Relaxed structures: RhSb on amorphous SiO2

The learned potential PET-MAD made the oxide and the electrode by melting and quenching. DFT then relaxed the atoms toward forces of 0.1 eV/Å.

A periodic stack of oxide and electrode (O68Rh29Sb28Si34), relaxed in r2SCAN:
159
Lattice="10.5 0 0 0 10.5 0 0 0 26.1587" pbc="T T T"
O 3.06 3.43 0.124
O 6.391 10.185 0.073
Si 6.591 1.287 0.236
Si 3.44 7.535 0.31
O 2.961 5.986 0.441
O 7.726 7.893 0.396
Si 6.26 8.644 0.549
O 10.214 9.038 0.528
O 5.162 1.944 0.562
O 9.493 3.416 0.771
Si 3.974 2.779 1.264
Si 9.111 8.126 1.257
O 7.66 1.603 1.399
O 3.03 8.505 1.55
O 9.905 6.796 1.809
Si 9.002 2.326 1.943
O 2.953 1.837 2.084
O 5.909 8.791 2.113
O 10.105 1.175 2.316
O 4.621 3.847 2.313
O 8.575 8.89 2.567
Si 2.765 9.076 3.07
O 1.187 9.577 3.079
Si 7.075 8.981 3.18
O 8.598 2.997 3.381
Si 10.197 6.417 3.354
Si 0.27 0.355 3.582
O 3.552 10.409 3.629
Si 2.929 1.435 3.655
O 0.88 5.333 3.826
Si 4.73 3.836 3.939
O 7.041 10.424 3.877
O 3.341 7.85 3.988
O 8.817 5.926 4.054
O 1.407 1.352 4.228
O 6.857 7.771 4.193
O 3.752 2.606 4.446
O 6.216 3.447 4.416
O 0.335 7.529 4.426
O 4.385 5.338 4.479
O 9.607 10.475 4.685
Si 7.731 3.022 4.771
Si 3.907 6.782 5.08
Si 8.03 0.08 5.166
Si 1.026 6.25 5.24
O 7.786 1.617 5.613
Si 8.788 5.643 5.669
O 8.322 4.109 5.82
Si 6.752 7.85 5.797
O 2.497 6.406 5.887
O 5.13 7.459 5.977
O 7.457 9.343 6.144
O 10.326 5.791 6.272
O 7.723 6.668 6.368
Sb 1.674 2.975 8.019
Sb 2.334 9.267 8.072
Sb 4.627 1.735 8.557
Sb 10.146 0.73 8.945
Sb 4.824 5.36 9.021
Sb 5.668 8.238 9.283
Rh 2.334 0.882 9.584
Sb 8.483 4.072 9.591
Sb 8.979 7.588 9.577
Rh 3.173 7.511 9.793
Rh 3.29 3.484 10.063
Rh 0.74 9.075 10.122
Sb 1.526 5.513 10.219
Rh 0.328 3.044 10.28
Rh 6.088 3.365 10.417
Sb 6.859 0.9 10.721
Rh 6.866 6.143 10.656
Rh 7.271 8.89 11.204
Rh 9.673 5.648 11.305
Rh 9.365 0.283 11.386
Sb 3.04 9.563 11.417
Rh 4.215 5.776 11.747
Rh 8.469 2.969 12.09
Sb 4.05 2.274 12.212
Rh 1.589 7.337 12.181
Sb 9.743 8.395 12.433
Rh 1.984 4.14 12.454
Sb 0.479 1.931 12.615
Rh 5.335 10.421 12.744
Sb 6.459 4.601 12.777
Sb 5.601 7.759 12.865
Rh 7.974 6.789 13.344
Rh 1.138 9.993 13.374
Sb 7.534 1.073 13.811
Sb 9.609 4.752 13.793
Sb 2.718 6.054 14.063
Rh 4.385 3.937 14.15
Rh 2.41 2.048 14.357
Sb 3.453 10.238 14.62
Rh 0.025 7.066 14.798
Rh 8.558 9.373 14.828
Rh 7.537 3.454 14.936
Rh 9.979 1.506 15.008
Rh 5.81 6.114 15.121
Rh 5.336 1.432 15.282
Rh 5.594 8.953 15.311
Rh 1.022 4.268 15.45
Rh 2.532 8.078 15.7
Sb 0.36 9.683 15.931
Sb 8.067 7.067 16.024
Rh 3.439 5.374 16.427
Sb 5.539 3.746 16.612
Sb 7.058 0.062 16.705
Sb 9.436 3.387 16.719
Sb 2.679 2.736 16.833
Sb 1.06 6.289 17.18
Sb 4.641 7.509 17.213
O 4.546 9.748 20.101
O 4.548 2.104 20.281
O 5.845 4.6 20.311
O 9.047 0.464 20.419
O 6.223 7.356 20.471
O 0.641 9.153 20.579
Si 4.155 0.654 20.903
O 7.013 2.315 20.871
Si 5.718 8.875 20.87
O 6.815 10.088 20.936
O 2.547 0.592 21.04
Si 5.604 3.131 21.007
Si 7.713 0.921 21.245
Si 6.127 5.906 21.276
Si 9.806 9.816 21.285
Si 1.58 9.978 21.674
O 8.743 8.767 21.942
O 7.429 5.449 22.211
O 4.845 5.973 22.286
O 0.251 0.115 22.396
O 4.898 0.65 22.379
O 5.141 8.605 22.365
O 5.059 3.43 22.53
O 2.374 9.073 22.741
O 8.265 1.15 22.767
Si 5.299 9.882 23.342
Si 4.774 4.793 23.41
Si 8.134 8.662 23.467
O 6.883 9.714 23.768
Si 7.491 5.66 23.87
O 7.48 7.27 23.885
O 3.353 4.861 24.187
Si 8.6 1.647 24.269
O 9.593 2.924 24.275
O 9.515 8.804 24.283
Si 2.623 9.316 24.325
O 6.073 5.028 24.401
O 4.133 9.943 24.483
O 8.724 5.176 24.846
O 1.364 10.145 24.938
O 7.171 1.916 25.007
O 2.639 7.929 25.118
O 9.396 0.626 25.248
Si 10.306 9.806 25.267
Si 9.818 4.059 25.422
O 0.867 4.64 25.403
Si 2.505 4.768 25.596
O 5.041 7.743 26.132

A periodic stack of oxide and electrode (O68Rh29Sb28Si34), relaxed in r2SCAN:
159
Lattice="10.5 0 0 0 10.5 0 0 0 27.159" pbc="T T T"
O 1.749 6.665 0.095
O 3.972 0.823 0.232
O 3.002 4.363 0.733
O 5.634 9.38 0.977
Si 7.021 8.576 1.128
O 10.383 8.36 1.195
Si 0.852 7.077 1.392
Si 4.588 0.008 1.458
O 8.172 9.644 1.491
O 10.495 5.723 1.672
O 10.392 0.391 2.105
O 2.021 2.131 2.064
Si 9.637 9.46 2.143
O 3.334 9.688 2.084
Si 2.77 3.595 2.163
O 6.855 7.426 2.295
O 5.32 1.113 2.397
O 10.225 3.114 2.542
O 1.781 7.558 2.646
Si 0.577 1.719 2.739
Si 0.21 4.64 2.864
O 4.158 3.368 2.954
O 4.302 7.367 3.006
O 1.821 4.529 3.092
Si 3.067 8.428 3.062
Si 5.79 7.757 3.465
Si 4.896 2.085 3.612
O 9.403 8.873 3.649
O 5.908 9.398 3.754
O 10.017 5.35 4.106
O 0.808 1.285 4.3
O 6.134 2.697 4.481
O 2.95 9.11 4.531
O 3.946 1.212 4.59
O 8.864 2.707 4.761
O 7.602 4.966 5.125
O 6.049 7.447 5.066
Si 7.398 3.327 5.224
Si 9.177 8.774 5.258
Si 9.123 5.569 5.419
Si 6.171 9.09 5.357
Si 3.522 10.371 5.398
O 9.202 7.187 5.715
O 7.717 9.392 5.746
Si 0.696 0.64 5.789
O 10.318 9.76 5.884
O 4.926 9.828 6.131
O 2.226 0.321 6.295
Si 9.367 2.92 6.34
O 9.805 4.51 6.514
O 10.464 1.797 6.723
O 7.755 2.894 6.81
Sb 7.531 6.468 8.908
Sb 3.445 8.748 8.935
Sb 6.892 9.757 9.104
Sb 4.324 5.364 9.284
Sb 0.429 6.649 9.802
Rh 5.516 7.695 10.017
Sb 1.173 3.754 10.139
Rh 8.931 8.459 10.109
Sb 10.418 0.136 10.364
Sb 7.81 3.189 10.534
Rh 4.776 10.366 10.509
Rh 2.748 6.992 10.771
Rh 6.291 5.231 11.015
Sb 3.392 1.95 11.083
Rh 8.942 5.813 11.211
Rh 3.569 4.537 11.62
Rh 10.044 2.374 11.696
Rh 0.652 8.495 11.792
Rh 5.658 2.752 12.111
Sb 7.502 7.832 12.133
Sb 3.202 9.085 12.148
Sb 6.576 0.42 12.249
Rh 0.91 5.086 12.351
Rh 1.497 0.67 12.506
Rh 9.003 10.157 12.621
Rh 4.976 7.066 12.66
Rh 8.125 3.967 13.055
Rh 4.189 0.663 13.374
Sb 5.924 4.907 13.728
Sb 1.498 2.88 13.834
Sb 2.853 5.926 13.815
Sb 9.426 6.048 13.81
Sb 8.898 1.829 14.102
Sb 0.425 9.36 14.246
Rh 3.982 3.445 14.375
Rh 3.329 8.356 14.661
Rh 6.832 0.194 14.875
Sb 5.836 8.229 14.908
Rh 8.451 8.254 14.859
Rh 10.108 4.04 15.328
Rh 6.652 2.906 15.43
Rh 0.745 7.005 15.39
Rh 2.221 0.264 15.48
Rh 7.561 5.628 15.754
Sb 4.624 1.18 15.877
Rh 2.253 3.085 16.393
Rh 3.176 6.075 16.376
Rh 8.954 1.395 16.548
Rh 10.386 9.473 16.746
Sb 4.698 3.992 17.029
Sb 2.365 8.521 17.123
Sb 7.73 9.782 17.185
Sb 8.295 3.704 17.336
Sb 5.672 6.758 17.339
Sb 9.27 7.089 17.252
Sb 1.009 5.085 17.364
Sb 0.829 1.311 17.451
O 0.509 3.606 20.023
O 2.841 2.582 20.814
O 5.308 1.375 21.005
O 6.447 6.116 20.987
Si 1.251 2.567 21.09
O 0.709 1.038 21.159
O 8.925 4.71 21.218
O 0.438 8.766 21.21
Si 0.037 4.589 21.282
Si 4.281 2.581 21.516
O 4.969 4.023 21.516
O 0.61 6.099 21.547
Si 7.892 5.849 21.747
O 8.767 7.208 21.832
Si 10.373 7.468 22.03
Si 0.59 10.181 22.04
Si 5.648 5.309 22.208
O 0.774 3.553 22.339
Si 5.267 0.729 22.522
O 4.555 9.783 22.668
O 9.715 10.2 22.938
O 4.198 1.914 23.022
O 7.084 5.171 23.036
O 1.919 10.056 22.962
O 4.525 5.973 23.14
O 6.648 0.823 23.355
O 0.026 7.862 23.63
Si 3.276 9.545 23.671
O 3.189 7.985 24.08
Si 9.579 9.102 24.159
O 8.137 8.405 24.402
O 0.284 2.049 24.466
Si 4.221 6.805 24.502
Si 6.743 0.928 24.986
O 5.627 7.484 24.961
O 3.57 10.393 25.003
O 8.219 1.479 25.407
Si 6.88 8.388 25.43
O 9.996 10.042 25.438
Si 9.827 1.182 25.516
O 5.456 1.782 25.5
O 3.552 5.815 25.616
O 6.484 9.947 25.579
O 2.746 2.279 25.653
Si 1.188 2.705 25.707
Si 3.948 1.219 25.845
O 1.285 4.322 25.931
Si 2.406 5.286 26.665
O 0.167 1.889 26.773
O 7.342 7.845 26.883

A periodic stack of oxide and electrode (O68Rh29Sb28Si34), relaxed in r2SCAN:
159
Lattice="10.5 0 0 0 10.5 0 0 0 27.0017" pbc="T T T"
Si 3.122 5.295 0.13
Si 1.839 9.496 0.477
O 0.752 1.999 0.624
O 1.557 5.448 0.576
Si 0.513 6.701 0.563
O 1.31 8.05 0.925
O 6.575 8.438 1.067
O 3.97 4.486 1.278
Si 4.13 2.857 1.426
O 9.787 6.578 1.605
O 1.889 10.45 1.782
Si 1.444 1.5 2.022
O 5.417 2.266 2.207
O 2.799 2.363 2.213
O 7.272 0.259 2.393
Si 6.973 9.132 2.455
O 8.282 8.301 3.047
Si 9.412 7.094 3.089
Si 6.482 1.49 3.154
O 5.524 9.034 3.217
O 0.4 1.649 3.26
O 7.371 2.664 3.828
O 0.357 7.433 3.812
O 8.87 5.796 3.889
O 3.31 0.156 4.343
Si 4.807 9.953 4.345
O 5.787 0.744 4.433
O 0.105 3.799 4.71
Si 0.083 2.163 4.788
O 4.69 4.712 5.106
Si 9.569 5 5.123
O 2.341 5.808 5.166
Si 1.112 6.902 5.169
Si 7.743 2.857 5.411
O 9.094 1.851 5.471
O 4.662 8.877 5.538
O 1.288 1.473 5.661
Si 2.801 0.868 5.757
O 1.789 8.24 5.768
O 8.33 4.299 5.873
O 3.812 2.111 6.046
O 10.417 6.11 5.969
Si 3.666 5.599 6.122
Si 4.772 3.42 6.175
O 6.316 2.836 6.256
Si 3.28 8.578 6.35
O 3.755 7.064 6.897
O 2.938 10.137 6.869
O 3.947 4.409 7.27
Sb 9.642 6.812 9.376
Sb 6.041 7.263 9.564
Sb 9.484 3.428 9.83
Sb 1.917 4.399 9.94
Sb 7.429 9.968 9.93
Sb 4.283 0.198 10.03
Rh 7.632 5.303 10.093
Sb 5.936 3.46 10.25
Rh 9.462 1 10.787
Rh 1.413 6.974 10.762
Sb 0.005 9.163 11.197
Sb 1.535 1.41 11.295
Rh 3.757 2.82 11.33
Rh 8.134 7.79 11.341
Rh 6.31 1.254 11.52
Sb 3.868 7.118 11.497
Rh 9.889 5.413 11.671
Rh 2.709 9.541 11.839
Rh 5.581 9.027 11.851
Rh 8.093 3.317 12.111
Rh 2.076 4.852 12.443
Sb 7.329 5.749 12.708
Sb 8.309 0.895 13.128
Sb 4.369 0.563 13.217
Sb 10.476 3.56 13.408
Sb 4.273 4.125 13.554
Sb 0.948 6.893 13.56
Rh 9.35 9.051 13.66
Rh 2.237 2.313 13.805
Rh 5.01 6.649 13.787
Sb 1.242 10.267 14.027
Sb 6.666 8.685 14.216
Rh 3.028 8.336 14.38
Rh 9.221 5.931 14.515
Rh 6.508 4.353 14.747
Rh 8.639 2.663 15.003
Rh 2.811 5.752 15.188
Rh 4.94 10.169 15.641
Sb 6.26 1.908 15.702
Rh 0.577 3.902 15.862
Rh 8.12 10.457 15.918
Rh 6.878 6.656 16.002
Sb 9.15 8.045 16.133
Rh 2.214 0.655 16.314
Sb 2.966 3.208 16.317
Sb 10.224 1.441 16.664
Rh 0.53 6.404 16.714
Rh 4.475 7.656 16.697
Sb 1.96 8.576 16.684
Sb 8.739 4.774 16.876
Rh 4.932 4.88 16.968
Sb 6.63 8.896 17.56
Rh 4.755 2.061 17.7
Rh 7.917 2.321 17.662
Sb 2.85 5.981 17.911
Sb 3.9 10.141 18.221
Sb 6.141 3.856 18.925
O 8.204 1.367 19.73
O 0.076 2.406 20.296
O 0.16 10.239 20.279
Si 9.703 1.049 20.48
O 0.731 7.481 20.61
O 1.311 4.765 20.967
O 6.282 0.068 21.093
Si 7.384 1.259 21.213
Si 0.438 8.951 21.286
Si 0.547 3.4 21.477
Si 1.288 6.284 21.594
O 8.866 0.934 21.893
O 9.52 8.805 22.019
O 2.756 6.794 22.094
O 6.716 2.348 22.243
O 4.415 8.885 22.235
O 1.728 9.19 22.284
O 9.774 3.907 22.379
Si 5.702 9.832 22.446
O 1.434 2.47 22.485
Si 3.007 8.263 22.773
O 0.311 6.222 22.9
O 7.005 9.036 22.977
Si 8.593 8.972 23.308
O 5.288 0.528 23.475
Si 10.209 4.888 23.613
Si 6.129 1.91 23.716
Si 1.404 2.636 24.105
O 8.79 7.64 24.139
O 9.076 10.209 24.225
O 5.236 3.041 24.441
O 0.958 4.178 24.376
O 3.086 8.089 24.392
O 8.995 5.171 24.638
O 2.833 2.193 24.672
O 7.305 1.577 24.76
O 0.343 1.75 24.916
Si 8.916 6.635 25.349
Si 8.179 0.387 25.385
Si 3.977 2.998 25.46
O 5.398 8.156 25.627
O 3.395 4.471 25.762
Si 3.815 8.082 25.849
O 7.349 9.674 26.003
O 10.326 6.83 26.112
O 7.642 6.928 26.292
Si 0.153 1.133 26.391
O 0.814 10.158 26.421
Si 6.75 8.277 26.49
O 9.061 1.011 26.578
O 3.271 9.328 26.738
O 3.61 6.779 26.78
O 4.264 2.289 26.896

A periodic stack of oxide and electrode (O68Rh29Sb28Si34), relaxed in r2SCAN:
159
Lattice="10.5 0 0 0 10.5 0 0 0 26.5088" pbc="T T T"
Si 7.584 4.094 0.286
O 6.307 5.088 0.254
Si 4.771 5.524 0.55
O 0.371 2.928 0.726
O 8.948 4.836 0.738
O 2.916 2.122 0.785
O 8.953 9.716 1.138
O 7.372 2.88 1.346
O 0.945 5.452 1.308
Si 10.312 4.294 1.412
O 4.62 6.91 1.387
Si 3.616 8.18 1.387
O 4.122 4.375 1.477
Si 3.751 2.884 1.934
O 2.171 7.726 1.952
O 10.01 7.507 2.069
O 5.095 2.023 2.175
Si 0.933 6.757 2.276
O 4.217 9.349 2.323
Si 9.364 8.921 2.488
Si 6.585 2.412 2.681
O 10.027 4.089 3.004
O 2.765 3.021 3.208
O 7.996 8.836 3.349
O 0 9.604 3.422
O 7.415 1.234 3.474
O 6.386 3.602 3.784
O 0.944 6.19 3.808
O 7.254 6.315 3.766
Si 4.486 9.53 3.89
O 0.64 1.511 3.95
O 4.902 0.539 4.313
Si 0.103 4.888 4.306
Si 7.088 7.88 4.259
Si 1.796 2.56 4.401
O 5.592 8.449 4.36
Si 0.136 0.138 4.652
O 3.088 9.402 4.708
Si 7.841 1.079 5.064
O 1.102 3.864 5.072
O 9.365 5.339 5.247
O 9.189 0.287 5.316
Si 7.866 5.935 5.263
O 2.676 1.698 5.438
Si 6.582 3.462 5.396
O 7.95 2.603 5.616
Si 2.704 0.091 5.772
O 7.73 7.504 5.751
Si 5.21 0.956 5.873
O 1.115 10.244 5.917
O 6.718 0.353 6.013
O 5.337 2.583 5.992
O 6.844 4.922 6.025
O 4.043 0.199 6.756
Sb 10.462 6.918 8.491
Sb 10.032 3.7 8.794
Sb 6.983 2.418 9.027
Sb 8.624 9.912 9.174
Sb 2.79 8.435 9.583
Sb 5.856 8.604 9.565
Sb 0.946 0.682 9.816
Rh 8.279 7.365 9.812
Sb 4.31 1.51 10.234
Rh 9.113 1.757 10.353
Sb 2.281 5.405 10.405
Sb 6.545 5.574 10.481
Rh 0.249 8.711 10.465
Rh 10.23 5.578 10.726
Rh 6.691 0.373 10.828
Rh 1.123 3.103 10.793
Rh 4.292 6.804 11.091
Rh 4.118 3.866 11.436
Rh 6.84 3.246 11.476
Rh 4.251 9.64 11.488
Sb 9.304 7.511 12.235
Rh 6.82 8.326 12.172
Sb 9.431 3.552 12.281
Rh 0.293 0.801 12.523
Sb 1.878 9.264 12.526
Rh 4.881 1.491 12.818
Sb 8.209 0.181 12.888
Sb 2.434 2.352 12.927
Rh 1.433 4.977 12.944
Rh 5.808 5.367 12.992
Sb 3.507 6.416 13.648
Sb 5.114 9.697 13.998
Sb 6.612 3.082 14.058
Rh 0.606 7.54 14.072
Rh 4.004 3.82 14.344
Sb 6.944 7.05 14.443
Rh 9.249 2.263 14.599
Rh 9.568 9.691 14.895
Rh 7.05 0.648 15.24
Rh 1.411 3.219 15.175
Sb 10.316 5.201 15.219
Rh 3.105 8.586 15.223
Sb 1.01 0.706 15.284
Rh 3.537 1.175 15.323
Rh 7.826 4.684 15.774
Rh 2.301 5.953 15.87
Rh 5.21 5.707 15.99
Rh 8.899 7.324 16.009
Rh 5.943 8.566 16.32
Rh 5.717 2.893 16.44
Sb 0.855 8.189 16.659
Sb 3.284 3.737 16.889
Sb 8.249 2.456 17.074
Sb 5.085 0.428 17.213
Sb 8.219 9.651 17.186
Sb 3.9 7.398 17.498
Sb 7.11 6.334 17.717
O 5.013 4.098 19.638
O 2.692 2.339 20.573
O 7.563 3.38 20.639
O 10.402 3.345 20.668
Si 3.787 3.607 20.666
O 2.483 4.639 20.829
Si 6.125 4.138 20.894
O 9.054 1.151 21.039
O 10.451 9.223 21.107
Si 1.476 3.348 21.155
Si 8.957 2.764 21.262
O 6.437 5.653 21.401
O 8.658 7.073 21.459
Si 9.784 0.016 21.921
O 4.949 3.458 21.866
Si 9.635 8.183 22.101
Si 7.442 6.465 22.372
O 1.368 3.122 22.755
O 8.811 9.481 22.764
O 8.803 3.004 22.853
O 0.298 0.706 22.978
O 0.008 7.424 23.235
O 6.842 7.742 23.157
O 2.268 5.373 23.524
O 7.995 5.44 23.482
Si 8.743 4.12 24.022
Si 1.318 4.152 23.981
O 3.433 7.635 24.033
O 5.157 9.621 24.203
O 10.279 4.501 24.361
Si 0.555 0.287 24.528
Si 6.479 8.635 24.453
O 1.222 9.32 24.548
Si 2.804 6.311 24.707
Si 0.474 7.892 24.726
Si 4.286 8.533 25.064
O 1.499 1.264 25.345
O 7.912 3.554 25.29
O 7.513 9.445 25.349
O 9.674 0.275 25.36
O 2.022 3.694 25.352
O 1.443 6.831 25.445
O 5.639 7.666 25.474
O 3.862 5.647 25.719
O 9.697 8.12 25.681
Si 8.947 9.514 26.046
Si 1.674 2.491 26.358
O 3.468 8.847 26.417

A periodic stack of oxide and electrode (O68Rh29Sb28Si34), relaxed in r2SCAN:
159
Lattice="10.5 0 0 0 10.5 0 0 0 27.2598" pbc="T T T"
O 6.232 4.484 0.012
Si 1.262 6.139 0.181
O 1.879 1.847 0.39
Si 0.947 3.194 0.556
O 5.094 8.103 0.593
O 7.877 9.652 0.699
O 1.506 4.674 0.848
O 1.413 9.769 0.881
O 0.795 7.218 1.307
Si 6.15 5.188 1.451
O 7.395 6.295 1.604
O 4.662 5.795 1.674
O 10.376 2.966 1.764
Si 4.482 7.409 1.906
Si 1.511 8.538 1.94
O 6.908 0.889 2.231
O 3.024 8.031 2.215
Si 8.024 10.164 2.197
O 9.519 0.23 2.492
O 6.731 4.367 2.78
Si 7.866 5.574 3.021
O 9.392 5.059 3.089
Si 10.184 3.652 3.222
O 5.376 7.718 3.186
O 7.749 8.974 3.285
O 0.83 9.085 3.327
Si 6.104 1.136 3.588
Si 0.108 0.01 3.692
O 1.309 1.133 3.864
O 4.755 1.977 3.923
O 1.148 3.754 3.957
Si 6.691 7.973 4.06
O 5.673 10.159 4.097
O 9.312 2.713 4.203
O 7.538 6.581 4.24
O 7.177 1.641 4.679
Si 1.509 2.441 4.861
O 9.729 0.226 5.072
Si 4.309 1.803 5.517
Si 9.513 1.794 5.545
O 2.926 2.579 5.604
O 6.084 8.3 5.582
Si 5.565 9.833 5.695
O 4.182 0.205 5.981
O 0.458 2.289 6.096
Si 6.927 1.621 6.284
O 5.517 2.433 6.462
O 6.646 0.07 6.68
O 8.415 2.062 6.74
Sb 0.804 6.496 8.921
Sb 4.051 5.458 9.286
Sb 0.063 2.656 9.514
Sb 3.708 1.812 9.635
Sb 1.288 9.801 9.685
Sb 8.466 6.357 10.145
Sb 5.302 8.57 10.119
Rh 2.818 7.649 10.201
Sb 7.107 0.67 10.395
Rh 9.652 0.533 10.811
Rh 10.445 4.834 10.849
Sb 6.023 3.971 10.89
Rh 0.039 7.899 11.019
Rh 7.836 8.794 11.119
Rh 1.676 1.663 11.216
Rh 3.502 10.175 11.167
Rh 3.32 3.873 11.349
Rh 4.963 6.369 11.697
Rh 5.189 1.649 11.861
Sb 1.954 6.041 11.908
Rh 7.995 4.868 12.325
Sb 9.197 2.49 12.482
Rh 1.289 9.906 12.603
Rh 5.347 9.069 12.747
Rh 1.095 3.365 13.056
Sb 7.188 7.238 13.073
Sb 9.299 9.582 13.125
Sb 3.676 2.914 13.751
Rh 3.596 0.164 13.91
Sb 6.275 0.75 14.069
Sb 9.993 5.064 14.315
Sb 4.366 7.066 14.266
Rh 2.067 5.634 14.405
Sb 6.729 4.32 14.55
Sb 1.079 1.03 14.656
Rh 8.737 1.128 14.785
Rh 9.037 7.536 14.846
Sb 1.213 8.124 14.773
Rh 4.4 4.672 15.634
Rh 5.389 9.276 15.627
Rh 0.156 3.126 15.919
Rh 6.509 6.63 15.987
Rh 2.949 2.19 16.089
Rh 6.506 2.419 16.264
Sb 8.099 9.451 16.268
Rh 2.636 9.883 16.313
Rh 8.423 4.611 16.525
Rh 0.318 6.27 16.593
Rh 3.071 7.104 16.557
Rh 10.43 0.131 16.82
Sb 2.205 4.512 17.067
Sb 4.702 0.753 17.311
Sb 8.807 2.126 17.438
Sb 5.994 4.595 17.719
Sb 8.564 6.892 17.766
Sb 5.063 8.018 17.899
Sb 1.076 8.519 17.936
O 9.288 4.354 20.033
O 1.226 2.934 20.396
O 1.198 5.659 20.377
Si 0.341 4.281 20.644
O 2.413 0.504 21.33
O 2.454 8.133 21.399
Si 1.518 1.871 21.618
Si 8.71 4.663 21.579
Si 1.886 6.568 21.588
O 8.596 6.273 21.741
O 9.565 8.708 21.714
O 0.028 1.14 21.822
O 7.376 3.937 22.126
O 3.039 5.523 22.1
O 10.187 4.209 22.191
Si 2.327 9.593 22.198
Si 10.021 10.16 22.372
Si 9.618 7.273 22.519
O 0.655 6.767 22.6
O 2.311 2.902 22.709
O 4.826 3.681 22.986
O 0.918 9.653 23.048
Si 3.277 4.221 23.079
O 8.624 10.475 23.103
Si 6.396 3.411 23.339
O 3.395 9.786 23.396
O 6.745 1.828 23.598
O 9.179 7.186 24.072
Si 8.033 1.016 24.164
O 9.253 2.05 24.493
O 3.03 4.971 24.542
O 6.755 4.184 24.703
O 2.528 7.757 24.691
Si 2.991 9.33 24.906
Si 3.243 6.407 25.305
O 7.78 0.174 25.528
O 4.823 6.762 25.47
Si 9.358 6.857 25.645
O 1.964 10.348 25.68
O 4.356 9.358 25.758
O 6.796 8.347 25.896
Si 9.578 2.279 26.058
O 8.289 5.718 26.098
Si 7.413 4.359 26.164
O 0.264 6.237 26.171
O 0.251 3.341 26.349
Si 5.265 8.12 26.257
O 9.282 8.362 26.275
Si 7.978 9.314 26.406
O 8.232 3.014 26.624
O 10.191 0.871 26.694
O 2.731 6.43 26.842
Si 1.257 0.438 27.035

A periodic stack of oxide and electrode (O68Rh29Sb28Si34), relaxed in r2SCAN:
159
Lattice="10.5 0 0 0 10.5 0 0 0 25.2363" pbc="T T T"
Si 7.055 5.563 0.283
Si 4.313 6.693 0.407
O 9.454 3.345 0.488
O 3.458 5.358 0.811
O 5.853 0.043 0.885
Si 4.519 1.003 0.902
O 5.825 6.402 0.853
Si 0.827 7.856 0.916
O 8.444 0.219 0.977
O 1.102 6.266 1.035
O 9.71 8.026 0.981
O 3.222 0.1 1.233
O 3.866 8.016 1.191
O 1.4 3.588 1.285
O 8.242 5.727 1.381
Si 2.047 5.071 1.552
Si 10.409 3.088 1.768
Si 8.873 7.075 1.99
Si 3.142 9.193 2.002
O 4.644 2.151 2.053
O 1.584 8.718 2.088
O 10.28 1.524 2.286
Si 8.787 0.829 2.429
O 7.842 2.106 2.698
O 7.687 7.927 2.676
O 9.93 4.056 2.972
O 9.996 6.761 3.1
O 2.146 5.112 3.174
O 6.136 3.967 3.414
O 3.954 9.503 3.396
Si 4.945 2.791 3.526
O 8.456 10.245 3.615
O 3.946 6.996 3.826
Si 7.241 2.861 3.993
Si 7.811 8.79 4.037
O 3.554 3.182 4.253
Si 4.65 8.408 4.372
O 5.974 1.894 4.496
Si 2.355 4.237 4.533
Si 9.921 4.083 4.591
O 6.241 8.72 4.598
Si 10.149 7.018 4.675
O 8.501 3.299 4.95
O 1.218 7.437 4.945
O 0.937 3.529 4.973
O 8.946 8.095 5.026
Si 2.79 6.953 5.054
O 9.828 5.547 5.3
O 2.772 5.417 5.596
O 3.7 8.2 5.75
Rh 3.193 8.658 7.795
Sb 3.463 3.265 8.126
Sb 1.035 10.23 8.211
Sb 8.096 9.528 8.672
Sb 6.569 2.655 8.907
Sb 1.604 6.943 8.851
Sb 5.339 7.312 8.878
Sb 4.391 10.487 9.167
Rh 5.166 4.791 9.616
Rh 1.888 1.548 9.836
Rh 9.967 5.708 9.806
Rh 2.115 4.512 9.896
Rh 10.255 8.624 9.927
Rh 9.585 0.793 9.99
Sb 10.401 3.204 9.988
Rh 2.488 9.111 10.337
Rh 6.798 0.589 10.436
Rh 4.309 2.288 10.48
Sb 7.532 5.286 10.482
Rh 3.537 6.675 10.643
Rh 7.727 7.839 10.611
Rh 5.203 8.852 11.103
Sb 0.938 0.001 11.708
Rh 6.553 3.146 11.745
Sb 3.804 4.393 11.99
Sb 10.028 7.091 11.962
Rh 9.345 4.16 12.246
Sb 8.462 1.562 12.333
Rh 5.762 6.119 12.253
Sb 5.015 0.859 12.508
Rh 1.452 5.529 12.659
Sb 3.232 8.119 12.711
Rh 9.282 9.522 12.913
Sb 7.008 8.347 13.069
Sb 0.848 3.124 13.566
Rh 3.355 2.494 13.841
Sb 7.19 4.495 13.918
Rh 1.081 0.624 14.229
Rh 3.657 5.918 14.346
Rh 9.216 6.534 14.309
Rh 5.022 9.45 14.319
Rh 6.157 2.116 14.556
Rh 8.82 1.087 14.865
Rh 6.338 6.701 14.896
Rh 2.335 8.621 15.032
Rh 9.398 3.898 15.146
Sb 1.163 6.318 15.176
Sb 10.143 9.211 15.354
Sb 3.351 0.552 15.675
Sb 4.48 3.856 15.765
Rh 1.827 3.934 15.892
Sb 6.793 10.373 16.049
Sb 4.426 7.636 16.265
Sb 0.273 1.868 16.52
Sb 8.177 7.357 16.619
Sb 7.668 2.612 16.744
Sb 10.196 5.04 17.332
O 8.008 0.081 19.478
O 9.875 1.966 19.762
O 2.257 2.272 19.891
O 7.135 7.751 19.907
O 4.887 2.989 20.142
O 7.446 2.763 20.229
Si 8.418 1.47 20.322
O 1.863 6.144 20.416
Si 7.535 9.263 20.357
Si 0.746 2.335 20.541
O 6.317 5.213 20.588
Si 3.529 2.569 20.903
Si 6.211 3.602 20.864
Si 6.958 6.614 21.126
O 0.573 3.853 21.158
O 6.487 9.966 21.44
Si 1.799 4.871 21.498
O 8.683 9.069 21.544
O 0.841 1.18 21.648
O 3.595 7.769 21.633
O 3.081 3.91 21.715
Si 2.103 7.187 21.682
O 8.403 6.171 21.75
O 8.429 1.093 21.936
O 3.863 1.355 21.931
O 1.141 8.436 22.033
O 6.049 7.392 22.236
Si 7.82 10.155 22.44
O 6.043 3.35 22.482
O 1.836 5.942 22.751
Si 4.662 8.016 22.823
Si 0.774 0.972 23.223
Si 3.764 0.559 23.341
O 8.427 3.369 23.299
Si 8.972 6.239 23.273
O 4.495 9.591 23.293
Si 0.348 8.681 23.431
O 9.649 7.651 23.531
O 10.287 10.216 23.546
O 2.199 0.42 23.71
O 0.382 2.416 23.843
Si 6.926 3.132 23.82
O 10.061 5.108 23.763
O 7.49 9.786 23.971
Si 9.774 3.556 24.148
O 4.274 7.057 24.073
O 7.643 6.21 24.176
O 6.954 1.669 24.454
O 4.329 1.475 24.586
O 1.318 8.4 24.71
O 6.551 4.09 25.079
Si 7.182 0.285 25.218
